Relaxed structures from a DFT study of an N vacancy near the interface of pseudomorphic Al0.25Ga0.75N on GaN(0001)

They can include metastable forms and reference structures, such as a clean host or a free molecule. Learned potentials proposed many of the starting structures, and made any amorphous part.

A periodic cell (Al40Ga280N319, charge +2, net moment 1 μB), relaxed in HSE06:
639
Lattice="12.7344 11.0283 0 -12.7344 11.0283 0 0 0 25.7721" pbc="T T T"
N -0.001 1.841 0.718
N -4.778 4.594 0.715
N -1.591 4.594 0.718
N 1.588 4.594 0.718
N 4.776 4.594 0.715
N -6.368 7.352 0.669
N -3.184 7.354 0.715
N -0.001 7.352 0.672
N 3.182 7.354 0.715
N 6.366 7.352 0.669
N -11.142 10.109 0.715
N -7.962 10.108 0.714
N -4.775 10.108 0.713
N -1.595 10.108 0.713
N 1.593 10.108 0.713
N 4.772 10.108 0.713
N 7.96 10.108 0.714
N 11.139 10.109 0.715
N -9.552 12.867 0.672
N -6.368 12.869 0.713
N -3.185 12.866 0.667
N -0.001 12.869 0.711
N 3.182 12.866 0.668
N 6.366 12.869 0.713
N 9.55 12.867 0.672
N -4.779 15.622 0.712
N -1.591 15.622 0.711
N 1.589 15.622 0.711
N 4.776 15.622 0.712
N -3.185 18.383 0.713
N -0.001 18.381 0.668
N 3.182 18.383 0.713
Ga -3.185 3.671 1.339
Ga 3.183 3.671 1.339
Ga -4.782 6.436 1.336
Ga -1.589 6.437 1.339
Ga 1.586 6.437 1.339
Ga 4.78 6.436 1.336
Ga -9.552 9.19 1.348
Ga -6.368 9.185 1.335
Ga -3.185 9.191 1.348
Ga -0.001 9.186 1.335
Ga 3.182 9.191 1.348
Ga 6.366 9.185 1.335
Ga 9.549 9.19 1.348
Ga -11.139 11.95 1.339
Ga -7.964 11.95 1.336
Ga 7.962 11.95 1.336
Ga 11.136 11.95 1.339
Ga -4.771 11.95 1.335
Ga -1.598 11.951 1.334
Ga 1.595 11.951 1.334
Ga 4.769 11.95 1.335
Ga -6.367 14.704 1.348
Ga -3.184 14.699 1.334
Ga -0.001 14.705 1.347
Ga 3.182 14.699 1.334
Ga 6.365 14.704 1.348
Ga -4.781 17.464 1.335
Ga -1.588 17.464 1.334
Ga 1.586 17.464 1.334
Ga 4.779 17.464 1.335
Ga -0.001 20.212 1.336
Ga -0.001 3.676 1.353
N -3.185 3.674 3.299
N -0.001 3.676 3.31
N 3.182 3.675 3.299
N -4.779 6.435 3.295
N -1.591 6.434 3.299
N 1.589 6.434 3.299
N 4.776 6.435 3.295
N -9.552 9.19 3.302
N -6.368 9.188 3.294
N -3.185 9.191 3.302
N -0.001 9.189 3.294
N 3.182 9.191 3.302
N 6.366 9.188 3.293
N 9.549 9.19 3.302
N -11.142 11.948 3.299
N -7.962 11.948 3.295
N -4.774 11.949 3.293
N -1.595 11.949 3.292
N 1.592 11.949 3.292
N 4.772 11.949 3.293
N 7.959 11.948 3.295
N 11.14 11.948 3.299
N -6.368 14.704 3.302
N -3.185 14.702 3.292
N -0.001 14.705 3.3
N 3.182 14.702 3.292
N 6.366 14.704 3.302
N -4.778 17.463 3.293
N -1.591 17.462 3.292
N 1.589 17.462 3.292
N 4.776 17.463 3.293
N -0.001 20.216 3.295
Ga -0.001 1.836 3.93
Ga -4.778 4.597 3.926
Ga -1.595 4.596 3.93
Ga 1.592 4.596 3.93
Ga 4.776 4.597 3.926
Ga -6.37 7.353 3.93
Ga -3.187 7.353 3.926
Ga -0.001 7.355 3.93
Ga 3.184 7.353 3.926
Ga 6.367 7.353 3.93
Ga -11.144 10.107 3.926
Ga -7.959 10.109 3.927
Ga -4.778 10.111 3.926
Ga -1.592 10.112 3.926
Ga 1.59 10.112 3.926
Ga 4.775 10.111 3.926
Ga 7.956 10.109 3.927
Ga 11.142 10.107 3.926
Ga -9.55 12.865 3.93
Ga -6.367 12.865 3.926
Ga -3.184 12.867 3.929
Ga -0.001 12.866 3.926
Ga 3.182 12.867 3.929
Ga 6.365 12.865 3.926
Ga 9.548 12.865 3.93
Ga -4.774 15.624 3.926
Ga -1.593 15.624 3.926
Ga 1.591 15.624 3.926
Ga 4.772 15.624 3.926
Ga -3.184 18.378 3.926
Ga -0.001 18.379 3.929
Ga 3.182 18.378 3.926
N -0.001 1.838 5.898
N -4.778 4.596 5.888
N -1.593 4.596 5.897
N 1.591 4.596 5.897
N 4.776 4.596 5.888
N -6.369 7.352 5.888
N -3.187 7.354 5.888
N -0.001 7.355 5.891
N 3.184 7.354 5.888
N 6.367 7.352 5.888
N -11.144 10.107 5.888
N -7.96 10.109 5.887
N -4.777 10.11 5.886
N -1.593 10.111 5.886
N 1.591 10.111 5.886
N 4.775 10.11 5.886
N 7.957 10.109 5.887
N 11.141 10.107 5.888
N -9.55 12.865 5.891
N -6.368 12.866 5.886
N -3.184 12.867 5.887
N -0.001 12.866 5.885
N 3.182 12.867 5.887
N 6.365 12.866 5.886
N 9.548 12.865 5.891
N -4.775 15.624 5.886
N -1.593 15.624 5.885
N 1.591 15.624 5.885
N 4.773 15.624 5.886
N -3.185 18.379 5.886
N -0.001 18.38 5.888
N 3.182 18.379 5.886
Ga -3.192 3.675 6.511
Ga -0.001 3.676 6.514
Ga 3.19 3.675 6.511
Ga -4.779 6.435 6.516
Ga -1.595 6.441 6.511
Ga 1.593 6.441 6.511
Ga 4.777 6.435 6.516
Ga -9.55 9.187 6.516
Ga -6.368 9.191 6.517
Ga -3.185 9.194 6.516
Ga -0.001 9.197 6.516
Ga 3.183 9.194 6.516
Ga 6.365 9.191 6.517
Ga 9.548 9.187 6.516
Ga -11.139 11.941 6.511
Ga -7.955 11.945 6.516
Ga -4.775 11.948 6.517
Ga -1.592 11.95 6.517
Ga 1.59 11.95 6.517
Ga 4.773 11.948 6.517
Ga 7.953 11.945 6.516
Ga 11.136 11.942 6.511
Ga -6.364 14.704 6.516
Ga -3.183 14.705 6.517
Ga -0.001 14.705 6.517
Ga 3.181 14.705 6.517
Ga 6.362 14.704 6.516
Ga -4.775 17.46 6.517
Ga -1.593 17.46 6.517
Ga 1.591 17.46 6.517
Ga 4.773 17.46 6.517
Ga -0.001 20.215 6.516
N -3.192 3.674 8.479
N -0.001 3.676 8.507
N 3.19 3.674 8.479
N -4.777 6.434 8.479
N -1.595 6.441 8.479
N 1.592 6.441 8.479
N 4.775 6.434 8.479
N -9.55 9.188 8.48
N -6.368 9.191 8.477
N -3.185 9.193 8.48
N -0.001 9.193 8.478
N 3.183 9.193 8.48
N 6.365 9.191 8.477
N 9.548 9.188 8.48
N -11.138 11.942 8.479
N -7.958 11.946 8.478
N -4.776 11.948 8.476
N -1.592 11.948 8.476
N 1.59 11.948 8.476
N 4.773 11.948 8.476
N 7.955 11.946 8.478
N 11.136 11.942 8.479
N -6.366 14.704 8.479
N -3.184 14.705 8.476
N -0.001 14.705 8.478
N 3.181 14.705 8.476
N 6.363 14.704 8.48
N -4.777 17.461 8.476
N -1.593 17.461 8.476
N 1.591 17.461 8.476
N 4.774 17.461 8.476
N -0.001 20.217 8.478
Ga -0.001 1.811 9.069
Ga -4.787 4.599 9.106
Ga -1.617 4.609 9.069
Ga 1.614 4.609 9.069
Ga 4.785 4.599 9.106
Ga -6.372 7.354 9.106
Ga -3.193 7.36 9.106
Ga -0.001 7.362 9.102
Ga 3.191 7.36 9.106
Ga 6.37 7.354 9.106
Ga -11.142 10.098 9.106
Ga -7.957 10.107 9.108
Ga -4.779 10.113 9.108
Ga -1.592 10.115 9.108
Ga 1.59 10.115 9.108
Ga 4.776 10.113 9.108
Ga 7.955 10.107 9.108
Ga 11.14 10.098 9.106
Ga -9.544 12.862 9.102
Ga -6.364 12.865 9.108
Ga -3.183 12.868 9.107
Ga -0.001 12.867 9.109
Ga 3.181 12.868 9.107
Ga 6.362 12.865 9.108
Ga 9.541 12.862 9.102
Ga -4.771 15.624 9.108
Ga -1.593 15.623 9.109
Ga 1.591 15.623 9.109
Ga 4.769 15.624 9.108
Ga -3.184 18.375 9.108
Ga -0.001 18.375 9.106
Ga 3.182 18.375 9.108
N -0.001 1.823 11.079
N -4.775 4.597 11.072
N -1.606 4.603 11.079
N 1.604 4.603 11.079
N 4.773 4.597 11.071
N -3.186 7.35 11.072
N 3.183 7.35 11.071
N -6.369 7.352 11.065
N -0.001 7.353 11.066
N 6.367 7.353 11.065
N -11.147 10.11 11.072
N -7.958 10.111 11.07
N -4.78 10.111 11.069
N -1.591 10.111 11.07
N 1.588 10.111 11.07
N 4.778 10.111 11.069
N 7.956 10.111 11.07
N 11.144 10.11 11.071
N -9.552 12.866 11.066
N -6.368 12.864 11.07
N -3.185 12.867 11.064
N -0.001 12.864 11.069
N 3.182 12.867 11.064
N 6.366 12.864 11.07
N 9.549 12.866 11.066
N -4.773 15.625 11.069
N -1.595 15.625 11.069
N 1.593 15.625 11.069
N 4.771 15.625 11.069
N -3.184 18.377 11.069
N -0.001 18.38 11.065
N 3.182 18.377 11.069
Ga -0.001 3.676 11.419
Ga -3.204 3.666 11.693
Ga 3.202 3.666 11.693
Ga -4.784 6.438 11.702
Ga 4.782 6.438 11.702
Ga -1.593 6.455 11.693
Ga 1.591 6.455 11.693
Ga -9.547 9.184 11.69
Ga -6.367 9.188 11.705
Ga -3.186 9.199 11.69
Ga -0.001 9.2 11.705
Ga 3.184 9.199 11.69
Ga 6.365 9.188 11.705
Ga 9.544 9.184 11.69
Ga -11.125 11.936 11.693
Ga -7.952 11.943 11.705
Ga -4.771 11.95 11.705
Ga 4.769 11.95 11.705
Ga 7.95 11.943 11.705
Ga 11.123 11.936 11.693
Ga -1.594 11.953 11.706
Ga 1.592 11.953 11.706
Ga -6.36 14.703 11.69
Ga -3.182 14.702 11.705
Ga -0.001 14.705 11.694
Ga 3.18 14.702 11.705
Ga 6.357 14.703 11.69
Ga -4.777 17.461 11.705
Ga -1.591 17.459 11.706
Ga 1.589 17.459 11.706
Ga 4.774 17.461 11.705
Ga -0.001 20.208 11.703
N -9.546 9.19 13.642
N -3.182 9.195 13.641
N 3.18 9.195 13.641
N 9.544 9.19 13.642
N -6.365 14.701 13.641
N -0.001 14.705 13.644
N 6.363 14.701 13.641
N -3.181 3.637 13.662
N 3.179 3.637 13.662
N -1.557 6.45 13.662
N 1.555 6.45 13.662
N -4.805 6.45 13.668
N 4.803 6.45 13.668
N -6.367 9.157 13.668
N -0.001 9.151 13.668
N 6.364 9.157 13.668
N -11.111 11.97 13.662
N -7.994 11.967 13.668
N -4.746 11.965 13.668
N -1.622 11.965 13.668
N 1.62 11.965 13.668
N 4.744 11.965 13.668
N 7.991 11.967 13.668
N 11.109 11.97 13.662
N -3.184 14.669 13.668
N 3.182 14.669 13.668
N -4.808 17.478 13.668
N -1.564 17.48 13.668
N 1.561 17.48 13.668
N 4.806 17.478 13.668
N -0.001 20.185 13.669
Ga -4.816 4.603 14.292
Ga 4.814 4.603 14.292
Al -6.375 7.356 14.274
Ga -3.211 7.383 14.292
Al -0.001 7.366 14.284
Ga 3.208 7.383 14.292
Al 6.372 7.356 14.274
Ga -11.131 10.071 14.292
Ga -7.957 10.107 14.288
Ga -4.777 10.114 14.288
Ga -1.593 10.116 14.288
Ga 1.59 10.116 14.288
Ga 4.775 10.114 14.288
Ga 7.954 10.107 14.288
Ga 11.128 10.071 14.292
Al -9.541 12.86 14.284
Ga -6.363 12.865 14.288
Al -3.183 12.867 14.273
Ga -0.001 12.871 14.287
Al 3.18 12.867 14.273
Ga 6.361 12.865 14.288
Al 9.538 12.86 14.284
Ga -4.77 15.622 14.287
Ga -1.59 15.621 14.286
Ga 1.588 15.621 14.286
Ga 4.767 15.622 14.287
Ga -3.186 18.375 14.287
Al -0.001 18.371 14.273
Ga 3.184 18.375 14.287
Ga -0.001 1.644 14.352
Ga -1.761 4.692 14.352
Ga 1.758 4.692 14.352
N -0.001 1.875 16.238
N -4.804 4.577 16.241
N -1.561 4.577 16.238
N 1.559 4.577 16.238
N 4.802 4.577 16.241
N -6.367 7.351 16.166
N -3.182 7.385 16.241
N -0.001 7.352 16.169
N 3.18 7.385 16.241
N 6.364 7.351 16.166
N -11.114 10.095 16.241
N -7.99 10.092 16.242
N -4.746 10.091 16.241
N -1.623 10.091 16.242
N 1.621 10.091 16.242
N 4.744 10.091 16.241
N 7.988 10.092 16.242
N 11.111 10.095 16.241
N -9.552 12.866 16.169
N -6.369 12.901 16.242
N -3.185 12.866 16.166
N -0.001 12.902 16.242
N 3.183 12.866 16.166
N 6.366 12.901 16.242
N 9.55 12.866 16.169
N -4.808 15.606 16.241
N -1.563 15.607 16.241
N 1.56 15.607 16.241
N 4.805 15.606 16.241
N -3.185 18.416 16.241
N -0.001 18.383 16.166
N 3.183 18.416 16.241
Al -0.001 3.676 16.847
Al -9.547 9.186 16.849
Al -3.185 9.197 16.849
Al 3.183 9.197 16.849
Al 9.545 9.186 16.849
Al -6.362 14.703 16.849
Ga -3.183 14.696 16.85
Al -0.001 14.705 16.845
Ga 3.18 14.696 16.85
Al 6.359 14.703 16.849
Ga -3.206 3.654 16.87
Ga 3.204 3.654 16.87
Ga -4.788 6.44 16.856
Ga 4.786 6.44 16.856
Ga -1.584 6.463 16.87
Ga 1.582 6.463 16.87
Ga -6.367 9.181 16.852
Ga -0.001 9.194 16.855
Ga 6.364 9.181 16.852
Ga -11.114 11.94 16.87
Ga -7.957 11.946 16.855
Ga 7.954 11.946 16.855
Ga 11.111 11.94 16.87
Ga -4.766 11.952 16.851
Ga -1.6 11.955 16.85
Ga 1.597 11.955 16.85
Ga 4.763 11.952 16.851
Ga -4.783 17.465 16.851
Ga -1.586 17.464 16.85
Ga 1.583 17.464 16.85
Ga 4.78 17.465 16.851
Ga -0.001 20.204 16.856
N -0.001 3.676 18.724
N -9.553 9.192 18.736
N -3.184 9.188 18.736
N 3.182 9.188 18.736
N 9.55 9.192 18.736
N -6.37 14.705 18.736
N -0.001 14.705 18.735
N 6.368 14.705 18.736
N -3.183 3.639 18.808
N 3.18 3.639 18.808
N -1.56 6.45 18.808
N 1.557 6.45 18.808
N -4.808 6.451 18.805
N 4.805 6.451 18.805
N -6.369 9.153 18.804
N -0.001 9.151 18.805
N 6.366 9.153 18.804
N -11.113 11.968 18.808
N -7.994 11.967 18.805
N -4.745 11.966 18.804
N -1.626 11.965 18.804
N 1.623 11.965 18.804
N 4.742 11.966 18.804
N 7.992 11.967 18.805
N 11.11 11.968 18.808
N -3.185 14.667 18.803
N 3.183 14.667 18.803
N -4.809 17.481 18.804
N -1.561 17.481 18.803
N 1.558 17.481 18.803
N 4.807 17.481 18.804
N -0.001 20.183 18.805
Ga -0.001 1.847 19.423
Ga -4.788 4.593 19.42
Ga -1.585 4.591 19.423
Ga 1.583 4.591 19.423
Ga 4.786 4.593 19.42
Al -6.37 7.353 19.413
Ga -3.189 7.363 19.42
Al -0.001 7.356 19.421
Ga 3.186 7.363 19.42
Al 6.368 7.353 19.413
Ga -11.137 10.101 19.42
Ga -7.966 10.104 19.416
Ga -4.77 10.106 19.415
Ga -1.6 10.108 19.415
Ga 1.598 10.107 19.415
Ga 4.768 10.106 19.415
Ga 7.964 10.104 19.416
Ga 11.134 10.101 19.42
Al -9.549 12.864 19.421
Ga -6.366 12.874 19.416
Al -3.184 12.867 19.411
Ga -0.001 12.875 19.412
Al 3.182 12.867 19.411
Ga 6.364 12.874 19.416
Al 9.546 12.864 19.421
Ga -4.782 15.62 19.414
Ga -1.586 15.619 19.412
Ga 1.583 15.619 19.412
Ga 4.779 15.62 19.414
Ga -3.184 18.387 19.414
Al -0.001 18.378 19.412
Ga 3.182 18.387 19.414
N -6.367 7.352 21.299
N -0.001 7.351 21.302
N 6.365 7.352 21.299
N -9.553 12.867 21.302
N -3.185 12.866 21.298
N 3.183 12.866 21.298
N 9.55 12.867 21.302
N -0.001 18.382 21.298
N -0.001 1.877 21.37
N -4.807 4.576 21.37
N -1.559 4.576 21.37
N 1.557 4.576 21.37
N 4.805 4.576 21.37
N -3.184 7.388 21.37
N 3.181 7.388 21.37
N -11.112 10.092 21.37
N -7.993 10.091 21.369
N -4.744 10.09 21.368
N -1.625 10.09 21.368
N 1.623 10.09 21.368
N 4.742 10.09 21.368
N 7.99 10.091 21.369
N 11.109 10.092 21.37
N -6.369 12.904 21.369
N -0.001 12.903 21.367
N 6.367 12.904 21.369
N -4.81 15.605 21.367
N -1.561 15.605 21.367
N 1.559 15.605 21.367
N 4.807 15.605 21.367
N -3.185 18.419 21.368
N 3.183 18.419 21.367
Ga -3.186 3.667 21.981
Al -0.001 3.676 21.984
Ga 3.183 3.667 21.981
Ga -4.785 6.438 21.979
Ga -1.586 6.438 21.981
Ga 1.583 6.438 21.981
Ga 4.783 6.438 21.979
Al -9.551 9.19 21.977
Ga -6.368 9.181 21.976
Al -3.185 9.191 21.977
Ga -0.001 9.183 21.978
Al 3.182 9.191 21.977
Ga 6.365 9.181 21.976
Al 9.549 9.19 21.977
Ga -11.136 11.951 21.981
Ga -7.966 11.951 21.978
Ga -4.768 11.952 21.975
Ga -1.6 11.953 21.974
Ga 1.598 11.953 21.974
Ga 4.766 11.952 21.975
Ga 7.964 11.951 21.978
Ga 11.133 11.951 21.981
Al -6.367 14.704 21.977
Ga -3.184 14.696 21.974
Al -0.001 14.705 21.974
Ga 3.182 14.696 21.974
Al 6.365 14.704 21.977
Ga -4.784 17.466 21.975
Ga -1.585 17.465 21.974
Ga 1.583 17.465 21.974
Ga 4.781 17.466 21.975
Ga -0.001 20.208 21.978
N -3.184 3.637 23.933
N 3.181 3.637 23.933
N -0.001 3.676 23.872
N -4.81 6.453 23.931
N -1.559 6.452 23.933
N 1.556 6.452 23.933
N 4.808 6.453 23.931
N -9.552 9.191 23.868
N -6.369 9.151 23.93
N -3.185 9.19 23.868
N -0.001 9.15 23.931
N 3.182 9.19 23.868
N 6.366 9.151 23.93
N 9.55 9.191 23.868
N -11.11 11.968 23.933
N -7.995 11.968 23.931
N -4.743 11.967 23.929
N -1.627 11.967 23.928
N 1.625 11.967 23.928
N 4.74 11.967 23.929
N 7.993 11.968 23.931
N 11.108 11.968 23.933
N -6.369 14.705 23.868
N -3.185 14.665 23.928
N -0.001 14.705 23.865
N 3.183 14.665 23.928
N 6.367 14.705 23.868
N -4.811 17.481 23.929
N -1.559 17.482 23.928
N 1.556 17.482 23.928
N 4.809 17.481 23.929
N -0.001 20.18 23.931
Ga -0.001 1.843 24.539
Ga -4.782 4.593 24.535
Ga -1.589 4.593 24.539
Ga 1.586 4.593 24.539
Ga 4.779 4.593 24.535
Al -6.369 7.352 24.542
Ga -3.185 7.358 24.535
Al -0.001 7.353 24.545
Ga 3.183 7.358 24.535
Al 6.367 7.352 24.542
Ga -11.139 10.106 24.535
Ga -7.964 10.107 24.534
Ga -4.772 10.107 24.533
Ga -1.598 10.107 24.533
Ga 1.595 10.107 24.533
Ga 4.77 10.107 24.533
Ga 7.962 10.107 24.534
Ga 11.137 10.106 24.535
Al -9.552 12.866 24.545
Ga -6.368 12.872 24.534
Al -3.185 12.867 24.541
Ga -0.001 12.872 24.531
Al 3.182 12.867 24.541
Ga 6.365 12.872 24.534
Al 9.549 12.866 24.545
Ga -4.78 15.621 24.532
Ga -1.588 15.621 24.531
Ga 1.586 15.621 24.531
Ga 4.778 15.621 24.532
Ga -3.185 18.385 24.532
Al -0.001 18.38 24.542
Ga 3.182 18.385 24.532
